Relaxed structures: La3PtGa5

In La3PtGa5, every Pt atom was replaced by Co, Ni, Pd or Au. Each began in the structure of La3PtGa5, and the atoms and the lattice relaxed within its symmetry.

La3PtGa5 (P-62m), relaxed in r2SCAN (VASP):
{"group": "P-62m", "cell": {"a": 7.293, "c": 4.417}, "sites": [["Ga", "2d", "1/3", "2/3", 0.5], ["Ga", "3g", 0, 0.7699, 0.5], ["La", "3f", 0, 0.4106, 0], ["Pt", "1a", 0, 0, 0]]}

La3PtGa5 (P-62m), relaxed in PBEsol (VASP):
{"group": "P-62m", "cell": {"a": 7.2, "c": 4.363}, "sites": [["Ga", "2d", "1/3", "2/3", 0.5], ["Ga", "3g", 0, 0.7683, 0.5], ["La", "3f", 0, 0.4126, 0], ["Pt", "1a", 0, 0, 0]]}

La3CoGa5 (P-62m), relaxed in PBEsol (VASP):
{"group": "P-62m", "cell": {"a": 7.023, "c": 4.429}, "sites": [["Co", "1a", 0, 0, 0], ["Ga", "2d", "1/3", "2/3", 0.5], ["Ga", "3g", 0, 0.7736, 0.5], ["La", "3f", 0, 0.3918, 0]]}

La3NiGa5 (P-62m), relaxed in PBEsol (VASP):
{"group": "P-62m", "cell": {"a": 7.11, "c": 4.368}, "sites": [["Ga", "2d", "1/3", "2/3", 0.5], ["Ga", "3g", 0, 0.7731, 0.5], ["La", "3f", 0, 0.3995, 0], ["Ni", "1a", 0, 0, 0]]}

La3PdGa5 (P-62m), relaxed in PBEsol (VASP):
{"group": "P-62m", "cell": {"a": 7.155, "c": 4.422}, "sites": [["Ga", "2d", "1/3", "2/3", 0.5], ["Ga", "3g", 0, 0.7676, 0.5], ["La", "3f", 0, 0.4126, 0], ["Pd", "1a", 0, 0, 0]]}

La3AuGa5 (P-62m), relaxed in PBEsol (VASP):
{"group": "P-62m", "cell": {"a": 7.281, "c": 4.39}, "sites": [["Au", "1a", 0, 0, 0], ["Ga", "2d", "1/3", "2/3", 0.5], ["Ga", "3g", 0, 0.7614, 0.5], ["La", "3f", 0, 0.4148, 0]]}
